Relaxed structures: I-43d Cu15Si4(110) on Pnma NiSi(011)

2 cells of Cu15Si4(110) on 4 of NiSi(011), with [1-11] along [11-1]; the film is strained by +4.9% and −2.9% in the plane and −0.9% along its normal. The learned potential PET-MAD placed the film on the substrate, for up to three pairs of terminations. DFT then relaxed up to 6 Å on each side of the interface, with the rest of the substrate held and the rest of the film rigid, and the same atoms of each slab alone.

The strained slab of I-43d Cu15Si4(110) alone (120 Cu and 32 Si atoms), relaxed in r2SCAN+rVV10:
152
Lattice="5.109 6.486 0 -10.218 12.9721 0 0 0 25.92" pbc="T T F"
Cu 0.365 10.374 6.602
Cu -7.312 13.59 6.603
Cu -1.015 2.475 6.926
Cu 0.774 6.433 6.932
Cu -6.894 9.686 6.933
Cu -3.559 12.193 6.931
Cu 1.422 2.657 7.111
Si -1.541 6.214 7.123
Cu -1.126 12.388 7.108
Si -4.097 15.945 7.126
Cu -3.856 6.152 7.223
Cu -6.414 15.858 7.238
Cu 3.204 6.668 7.416
Cu -4.454 9.9 7.422
Si 1.761 8.617 7.481
Si -2.09 10.308 7.492
Si -5.896 11.851 7.476
Si -9.757 13.551 7.485
Cu -0.572 8.35 7.843
Cu -8.228 11.598 7.901
Si 2.219 4.673 8.067
Si -5.443 7.912 8.08
Cu -2.563 4.25 8.157
Cu -0.131 4.506 8.181
Cu -5.105 13.965 8.156
Cu -2.683 14.241 8.181
Cu -2.921 8.137 8.327
Cu -5.484 17.868 8.299
Cu -7.6 13.921 8.849
Cu 0.046 10.626 8.857
Cu -1.386 1.819 9.159
Cu 1.157 7 9.237
Cu -6.5 10.233 9.242
Cu -3.957 11.549 9.162
Cu 0.911 2.636 9.497
Cu -1.51 6.252 9.478
Cu -1.643 12.36 9.487
Cu -4.068 15.987 9.478
Cu -4.279 6.45 9.655
Cu -6.842 16.213 9.662
Cu -2.137 9.976 9.929
Cu -9.777 13.204 9.909
Cu 3.229 5.92 10.099
Cu -4.441 9.149 10.106
Cu 1.757 9.324 10.111
Cu -5.925 12.568 10.104
Si -1.119 3.887 10.392
Si -3.678 13.613 10.39
Cu 1.082 4.859 10.485
Cu -1.478 14.578 10.489
Cu -0.412 8.353 10.66
Cu -8.073 11.579 10.68
Si -2.698 7.731 10.989
Si -5.254 17.465 10.991
Si -0.197 11.001 11.099
Si -7.865 14.241 11.1
Cu -3.006 5.087 11.331
Cu -5.567 14.815 11.316
Si 1.438 7.087 11.6
Cu 3.565 8.079 11.57
Si -6.225 10.322 11.604
Cu -4.104 11.322 11.57
Cu -0.827 6.077 11.806
Cu -3.388 15.796 11.81
Cu 0.582 2.749 11.912
Cu -1.976 12.471 11.905
Cu -4.756 6.768 12.016
Cu -7.31 16.497 12.016
Cu -1.764 9.567 12.362
Cu -9.428 12.81 12.362
Cu 1.114 9.561 12.527
Cu -6.549 12.804 12.527
Cu 3.462 5.868 12.679
Cu -4.201 9.111 12.679
Cu -1.411 3.725 12.825
Cu -3.966 13.455 12.825
Cu 1.097 5.113 12.994
Cu -6.566 8.356 12.994
Cu -2.565 7.327 13.333
Cu -5.12 17.056 13.333
Cu -0.115 7.689 13.541
Cu -7.778 10.932 13.541
Cu -0.539 11.343 13.517
Cu -8.203 14.586 13.517
Si -0.448 1.423 13.759
Cu 2.304 7.762 13.842
Cu -5.359 11.005 13.842
Si -3.003 11.152 13.759
Cu -3.286 5.034 14.017
Cu -5.841 14.762 14.017
Si 2.82 3.844 14.319
Si -0.979 5.587 14.274
Si -4.843 7.087 14.319
Si -3.533 15.316 14.274
Cu 0.496 3.449 14.77
Cu -2.058 13.178 14.77
Cu -1.605 9.437 14.864
Si 0.758 9.517 14.916
Cu -9.268 12.68 14.864
Si -6.906 12.76 14.916
Cu -1.898 3.265 15.139
Cu -4.453 12.994 15.139
Cu 3.67 5.931 15.196
Cu -3.994 9.174 15.196
Cu 1.227 5.763 15.445
Cu -6.437 9.006 15.445
Cu -2.752 6.768 15.706
Cu -5.307 16.497 15.706
Cu -0.414 7.54 15.949
Cu -8.078 10.783 15.949
Cu -0.559 11.578 15.948
Cu -8.222 14.822 15.948
Cu -0.532 1.506 16.145
Cu -3.086 11.236 16.145
Cu 1.99 8.037 16.366
Cu -5.674 11.28 16.366
Cu -0.967 5.131 16.534
Cu -3.521 14.86 16.534
Cu -3.396 4.479 16.583
Cu -5.951 14.209 16.583
Cu 2.736 4.152 16.654
Cu -4.928 7.395 16.654
Si -2.396 8.67 17.047
Si -4.95 18.399 17.047
Cu -0.144 9.51 17.462
Cu -7.808 12.754 17.462
Cu 0.574 3.384 17.588
Cu -1.981 13.113 17.588
Si 0.97 5.808 17.899
Cu 3.266 6.499 17.861
Si -6.693 9.051 17.899
Cu -4.397 9.742 17.861
Si -1.577 2.509 18.148
Si -4.131 12.238 18.148
Cu -3.03 6.314 18.234
Cu -5.584 16.043 18.234
Si -0.04 11.807 18.305
Si -7.704 15.05 18.305
Cu 0.406 1.019 18.367
Cu -0.837 7.259 18.376
Cu -2.149 10.748 18.367
Cu -3.391 16.988 18.376
Cu 1.459 7.974 18.734
Cu -6.204 11.217 18.734
Cu -1.069 4.798 18.863
Cu 1.768 10.386 18.921
Cu -5.896 13.629 18.921
Cu -3.623 14.527 18.863
Cu 2.538 4.36 19.018
Cu -5.125 7.603 19.018
Cu -2.814 8.494 19.296
Cu -5.368 18.223 19.296

The interface (120 Cu, 80 Ni and 112 Si atoms), relaxed in r2SCAN+rVV10:
312
Lattice="5.109 6.486 0 -10.218 12.9721 0 0 0 40.32" pbc="T T F"
Si 0.875 1.439 6.767
Si -3.428 4.678 6.758
Si 1.681 4.678 6.758
Si -4.234 7.925 6.767
Si 0.875 7.925 6.767
Si -8.537 11.164 6.758
Si -3.428 11.164 6.758
Si -4.234 14.411 6.767
Ni -0.001 3.39 7.489
Ni -2.555 6.631 7.49
Ni 2.554 6.631 7.49
Ni -5.11 9.876 7.489
Ni -0.001 9.876 7.489
Ni -7.664 13.117 7.49
Ni -2.555 13.117 7.49
Ni -5.11 16.362 7.489
Ni 0.07 5.998 7.729
Ni -2.623 9.242 7.736
Ni 2.486 9.242 7.736
Ni -5.039 12.484 7.729
Ni 0.07 12.484 7.729
Ni -7.732 15.728 7.736
Ni -2.623 15.728 7.736
Ni -5.039 18.97 7.729
Si -0.932 1.446 8.412
Si -1.622 4.692 8.409
Si 3.487 4.692 8.409
Si -6.041 7.932 8.412
Si -0.932 7.932 8.412
Si -6.731 11.178 8.409
Si -1.622 11.178 8.409
Si -6.041 14.418 8.412
Si 0.937 2.918 9.474
Si -3.492 6.159 9.473
Si 1.617 6.159 9.473
Si -4.172 9.404 9.474
Si 0.937 9.404 9.474
Si -8.6 12.645 9.473
Si -3.492 12.645 9.473
Si -4.172 15.89 9.474
Ni -0.052 4.851 10.207
Ni -2.502 8.094 10.207
Ni 2.607 8.094 10.207
Ni -5.161 11.337 10.207
Ni -0.052 11.337 10.207
Ni -7.611 14.58 10.207
Ni -2.502 14.58 10.207
Ni -5.161 17.823 10.207
Ni 0.027 1.036 10.534
Ni -2.58 4.28 10.537
Ni 2.529 4.28 10.537
Ni -5.082 7.522 10.534
Ni 0.027 7.522 10.534
Ni -7.689 10.766 10.537
Ni -2.58 10.766 10.537
Ni -5.082 14.008 10.534
Si -0.921 2.966 11.319
Si -1.632 6.21 11.317
Si 3.477 6.21 11.317
Si -6.03 9.451 11.319
Si -0.921 9.451 11.319
Si -6.741 12.696 11.317
Si -1.632 12.696 11.317
Si -6.03 15.938 11.319
Si 0.914 4.574 12.26
Si -3.469 7.817 12.26
Si 1.64 7.817 12.26
Si -4.195 11.06 12.26
Si 0.914 11.06 12.26
Si -8.578 14.303 12.26
Si -3.469 14.303 12.26
Si -4.195 17.546 12.26
Ni -2.513 3.276 13.036
Ni -0.041 6.519 13.036
Ni 5.068 6.519 13.036
Ni -7.622 9.762 13.036
Ni -2.513 9.762 13.036
Ni -5.15 13.005 13.036
Ni -0.041 13.005 13.036
Ni -7.622 16.248 13.036
Ni 0.041 2.69 13.386
Ni -2.595 5.933 13.386
Ni 2.513 5.933 13.386
Ni -5.068 9.176 13.386
Ni 0.041 9.176 13.386
Ni -7.705 12.419 13.386
Ni -2.595 12.419 13.386
Ni -5.068 15.662 13.386
Si -0.914 4.635 14.163
Si -1.64 7.878 14.163
Si 3.469 7.878 14.163
Si -6.023 11.121 14.163
Si -0.914 11.121 14.163
Si -6.749 14.364 14.163
Si -1.64 14.364 14.163
Si -6.023 17.607 14.163
Si 1.635 3.003 15.104
Si -4.213 6.234 15.128
Si 0.898 6.26 15.11
Si -3.472 9.476 15.122
Si 1.636 9.5 15.121
Si -9.296 12.74 15.111
Si -4.204 12.735 15.142
Si -3.469 15.973 15.116
Ni -0.033 1.708 15.91
Ni -2.531 4.942 15.924
Ni 2.584 4.967 15.867
Ni -5.153 8.177 15.902
Ni -0.041 8.204 15.916
Ni -7.618 11.431 15.889
Ni -2.538 11.417 15.932
Ni -5.143 14.673 15.945
Ni 0.034 4.356 16.202
Ni -2.603 7.584 16.219
Ni 2.515 7.594 16.184
Ni -5.051 10.835 16.242
Ni 0.018 10.846 16.245
Ni -7.7 14.068 16.222
Ni -5.059 17.335 16.19
Ni -2.612 14.093 16.251
Si -6.796 16.046 16.927
Si -1.644 3.042 17.013
Si -0.9 6.297 16.981
Si 4.2 6.298 16.962
Si -6.72 9.546 16.99
Si -1.681 9.531 17.038
Si -0.989 12.774 17.039
Si -6.053 12.755 17.063
Si 0.942 1.369 18.004
Si -3.45 4.611 18.044
Si 1.622 4.661 17.964
Si -4.179 7.833 17.983
Si 1.013 7.906 17.976
Si -8.573 11.128 17.982
Si -4.216 14.305 18.042
Si -3.49 11.137 18.079
Ni -5.196 16.3 18.532
Ni -0.06 3.343 18.659
Ni -2.462 6.556 18.661
Ni 2.683 6.591 18.659
Ni -0.065 9.822 18.668
Ni -5.123 9.774 18.799
Ni -7.609 13.042 18.838
Ni -2.565 13.028 18.939
Ni 0.081 5.973 18.997
Ni 0.003 12.401 18.988
Ni -2.59 15.637 18.963
Ni -7.746 15.714 18.953
Ni -5.066 18.918 19.003
Ni 2.578 9.222 19.124
Ni -2.615 9.181 19.172
Ni -5.117 12.478 19.165
Si 3.426 4.682 19.643
Si -0.753 7.937 19.688
Si -6.807 11.032 19.744
Si -0.782 1.413 19.835
Si -5.963 7.911 19.805
Si -1.593 4.719 19.855
Si -1.584 11.066 19.938
Si -6.011 14.607 19.885
Cu -4.467 16.295 20.815
Cu 0.834 9.333 20.975
Cu 0.552 3.142 21.054
Cu -2.215 6.692 21.054
Si -4.035 9.125 21.124
Cu -6.624 12.779 21.21
Cu -4.565 6.717 21.329
Cu -9.039 12.335 21.29
Si -4.175 12.869 21.251
Cu -1.858 12.943 21.349
Si -1.948 2.92 21.439
Cu -7.293 16.214 21.367
Cu -1.642 9.179 21.586
Si 0.142 6.97 21.768
Si 3.969 5.374 21.887
Si -7.564 10.258 21.906
Cu -5.31 10.855 22.153
Cu -0.341 1.147 22.265
Cu -3.247 4.815 22.401
Cu -0.818 4.87 22.356
Cu 2.344 7.41 22.411
Si -0.429 11.131 22.406
Cu -5.669 14.685 22.387
Cu -2.951 11.049 22.499
Si -8.098 14.278 22.464
Cu 1.627 5.109 22.628
Cu -5.924 8.476 22.61
Cu -3.256 14.614 22.607
Cu -4.541 17.199 23.121
Cu -1.915 7.447 23.274
Cu 0.48 8.811 23.345
Cu -7.216 12.064 23.428
Cu 0.793 2.981 23.636
Cu -4.608 12.782 23.639
Cu -1.992 3.067 23.731
Cu -4.273 6.734 23.7
Cu -6.887 16.494 23.709
Cu -1.613 12.738 23.791
Cu -3.838 9.142 23.904
Cu 3.789 5.95 24.114
Cu 0.027 6.362 24.257
Cu -1.546 9.893 24.256
Cu -9.213 13.236 24.315
Cu -2.594 16.23 24.343
Si -2.296 5.467 24.613
Si -4.836 15.237 24.608
Cu 0.633 10.946 24.685
Cu -6.973 14.192 24.669
Cu -5.552 10.738 24.883
Cu 2.055 7.531 24.976
Si -0.73 1.638 25.148
Si -5.761 8.151 25.103
Si -3.265 11.364 25.11
Si 1.874 4.851 25.153
Cu -2.954 13.975 25.446
Cu -0.399 4.212 25.482
Cu -4.485 17.505 25.621
Cu -1.897 7.732 25.675
Si 0.211 8.77 25.754
Si -7.427 11.985 25.787
Cu -5.113 13.005 26.017
Cu 1.336 2.548 26.104
Cu -2.572 3.297 26.053
Cu -4.032 6.599 26.096
Cu -6.573 16.326 26.103
Cu -1.25 12.306 26.174
Cu 3.454 6.252 26.52
Cu -4.21 9.495 26.52
Cu 0.575 6.258 26.685
Cu -7.088 9.501 26.685
Cu -1.773 9.951 26.837
Cu -9.436 13.194 26.837
Cu -2.008 5.608 26.983
Cu -4.563 15.337 26.983
Cu 0.592 10.706 27.152
Cu -7.071 13.949 27.152
Cu -0.854 2.006 27.491
Cu -3.409 11.735 27.491
Cu 2.229 4.476 27.675
Cu -5.435 7.72 27.675
Cu 1.804 8.13 27.699
Cu -5.859 11.373 27.699
Si -2.971 7.911 27.918
Si -5.526 17.64 27.918
Cu -0.615 8.057 28
Cu -8.278 11.3 28
Cu -0.133 4.3 28.175
Cu -2.688 14.029 28.175
Si 1.386 2.14 28.53
Si -2.445 3.762 28.5
Si -1.168 11.869 28.53
Si -5 13.491 28.5
Cu -3.965 5.907 28.868
Cu -6.52 15.636 28.868
Cu 3.249 6.415 28.996
Cu -4.414 9.658 28.996
Si 0.867 6.301 29.059
Si -6.797 9.545 29.059
Cu -1.997 9.697 29.335
Cu -9.661 12.94 29.335
Cu -1.615 6.149 29.366
Cu -4.17 15.878 29.366
Cu 0.44 10.086 29.583
Cu -7.224 13.329 29.583
Cu -0.669 2.644 29.879
Cu -3.223 12.373 29.879
Cu 1.903 3.97 30.081
Cu 2.114 8.343 30.119
Cu -5.549 11.586 30.119
Cu -0.651 13.7 30.081
Cu -3.235 7.84 30.359
Cu -5.789 17.569 30.359
Cu -0.311 7.847 30.519
Cu -7.974 11.09 30.519
Cu -2.515 4.237 30.757
Cu -5.069 13.966 30.757
Cu -0.155 4.987 30.886
Cu -1.231 11.4 30.884
Cu -8.894 14.643 30.884
Cu -2.71 14.716 30.886
Cu 1.975 6.167 31.23
Si 4.139 7.153 31.181
Cu -5.689 9.41 31.23
Si -3.525 10.396 31.181
Cu -4.205 5.824 31.746
Cu -6.759 15.553 31.746
Si -1.911 6.559 32.047
Si 0.583 9.84 32.039
Si -7.081 13.083 32.039
Si -4.465 16.288 32.047
Cu -1.7 9.124 32.108
Cu -9.364 12.367 32.108
Cu -0.513 2.917 32.408
Cu -3.067 12.646 32.408
Si 1.61 3.972 32.545
Si -0.944 13.701 32.545
Cu 2.388 8.394 32.601
Cu -5.276 11.637 32.601
Cu -3.837 8.065 32.712
Cu -6.391 17.794 32.712
Cu 0.107 7.607 32.919
Cu -7.557 10.85 32.919
Cu -2.566 4.379 33.09
Cu -5.121 14.108 33.09
Cu -0.997 11.339 33.215
Cu -8.66 14.582 33.215
Cu -0.285 5.245 33.293
Cu -2.839 14.974 33.293
Cu 4.315 7.14 33.489
Cu -3.348 10.383 33.489
Cu 1.981 6.145 33.636
Cu -5.683 9.388 33.636

The strained slab of I-43d Cu15Si4(110) alone (120 Cu and 32 Si atoms), relaxed in r2SCAN+rVV10:
152
Lattice="5.109 6.486 0 -10.218 12.9721 0 0 0 25.6" pbc="T T F"
Cu -2.275 6.742 6.543
Cu 0.985 9.258 6.542
Cu -6.677 12.498 6.54
Cu -4.834 16.47 6.551
Si -1.818 3.034 6.719
Cu -4.721 6.537 6.676
Si -4.371 12.759 6.72
Cu -7.28 16.268 6.679
Cu 0.508 3.13 6.824
Cu -2.042 12.853 6.821
Cu -1.418 9.04 7.038
Cu -9.081 12.283 7.028
Si 3.903 5.372 7.154
Si 0.024 7.061 7.207
Si -3.761 8.614 7.153
Si -7.642 10.302 7.205
Cu 2.329 7.424 7.573
Cu -5.337 10.664 7.572
Si -0.507 11.077 7.674
Si -8.17 14.318 7.668
Cu -3.276 4.732 7.809
Cu -0.869 4.963 7.825
Cu -5.831 14.459 7.807
Cu -3.422 14.687 7.823
Cu -0.418 1.116 7.854
Cu -2.976 10.844 7.856
Cu 1.617 5.127 8.025
Cu -6.046 8.367 8.022
Cu -2.038 7.475 8.793
Cu -4.583 17.215 8.796
Cu 0.536 8.817 8.86
Cu -7.132 12.059 8.858
Cu -1.903 3 9.086
Cu -4.372 6.706 9.052
Cu -4.461 12.728 9.087
Cu -6.915 16.44 9.051
Cu 0.855 2.888 9.226
Cu -1.711 12.619 9.227
Cu 3.761 5.852 9.506
Cu -3.905 9.09 9.506
Cu -0.007 6.416 9.666
Cu -1.554 9.864 9.691
Cu -9.216 13.114 9.692
Cu -2.56 16.141 9.664
Si -2.321 5.427 9.997
Si -4.873 15.159 9.994
Cu 0.563 10.988 10.08
Cu -7.097 14.233 10.076
Cu 2.076 7.486 10.308
Cu -5.588 10.728 10.307
Si 1.827 4.836 10.543
Si -5.839 8.078 10.544
Si -0.725 1.561 10.572
Si -3.28 11.288 10.571
Cu -0.434 4.218 10.93
Cu -2.991 13.947 10.933
Cu -1.866 7.708 11.173
Si 0.228 8.741 11.2
Si -7.436 11.986 11.199
Cu -4.419 17.437 11.174
Cu 2.49 9.763 11.408
Cu -5.174 13.005 11.408
Cu -4.04 6.621 11.472
Cu -6.594 16.349 11.472
Cu 1.297 2.558 11.609
Cu -1.258 12.288 11.608
Cu 3.416 6.241 11.937
Cu -4.248 9.484 11.937
Cu 0.537 6.247 12.102
Cu -7.127 9.49 12.102
Cu -1.811 9.94 12.254
Cu -9.475 13.183 12.254
Cu -2.047 5.596 12.4
Cu -4.601 15.325 12.4
Cu 0.554 10.695 12.569
Cu -7.109 13.938 12.569
Cu -0.893 1.994 12.908
Cu -3.447 11.723 12.908
Cu 2.191 4.465 13.092
Cu -5.473 7.708 13.092
Cu 1.766 8.118 13.116
Cu -5.898 11.362 13.116
Si -3.01 7.899 13.335
Si -5.564 17.628 13.335
Cu -0.653 8.046 13.417
Cu -8.317 11.289 13.417
Cu -0.171 4.288 13.592
Cu -2.726 14.017 13.592
Si 1.348 2.128 13.947
Si -2.483 3.75 13.917
Si -1.206 11.857 13.947
Si -5.038 13.479 13.917
Cu -4.003 5.895 14.285
Cu -6.558 15.624 14.285
Cu 3.211 6.403 14.413
Cu -4.453 9.646 14.413
Si 0.828 6.29 14.476
Si -6.835 9.533 14.476
Cu -1.654 6.137 14.783
Cu -2.035 9.686 14.752
Cu -9.699 12.929 14.752
Cu -4.208 15.866 14.783
Cu 0.401 10.074 15
Cu -7.262 13.317 15
Cu -0.707 2.633 15.296
Cu -3.261 12.362 15.296
Cu 1.865 3.959 15.498
Cu 2.076 8.332 15.536
Cu -5.588 11.575 15.536
Cu -0.689 13.688 15.498
Cu -3.273 7.829 15.776
Cu -5.828 17.558 15.776
Cu -0.349 7.835 15.936
Cu -8.013 11.078 15.936
Cu -2.553 4.226 16.173
Cu -5.107 13.955 16.173
Cu 1.285 1.659 16.301
Cu -0.193 4.975 16.303
Cu -1.269 11.388 16.301
Cu -2.748 14.704 16.303
Cu 1.937 6.156 16.646
Si 4.1 7.142 16.598
Cu -5.727 9.399 16.646
Si -3.563 10.385 16.598
Cu -4.243 5.813 17.163
Cu -6.797 15.542 17.163
Si -1.949 6.547 17.464
Cu -1.739 9.112 17.524
Si 0.544 9.829 17.456
Cu -9.402 12.355 17.524
Si -7.119 13.072 17.456
Si -4.503 16.276 17.464
Cu -0.551 2.906 17.825
Cu -3.106 12.635 17.825
Si 1.572 3.961 17.962
Cu 2.349 8.383 18.018
Cu -5.314 11.626 18.018
Si -0.983 13.69 17.962
Cu 3.788 4.81 18.129
Cu -3.875 8.053 18.129
Cu 0.068 7.595 18.336
Cu -7.595 10.838 18.336
Cu -2.604 4.367 18.506
Cu -5.159 14.097 18.506
Cu -1.035 11.327 18.632
Cu -8.699 14.57 18.632
Cu -0.323 5.234 18.71
Cu -2.878 14.963 18.71
Cu 4.277 7.128 18.906
Cu -3.387 10.371 18.906
Cu 1.942 6.133 19.053
Cu -5.721 9.376 19.053
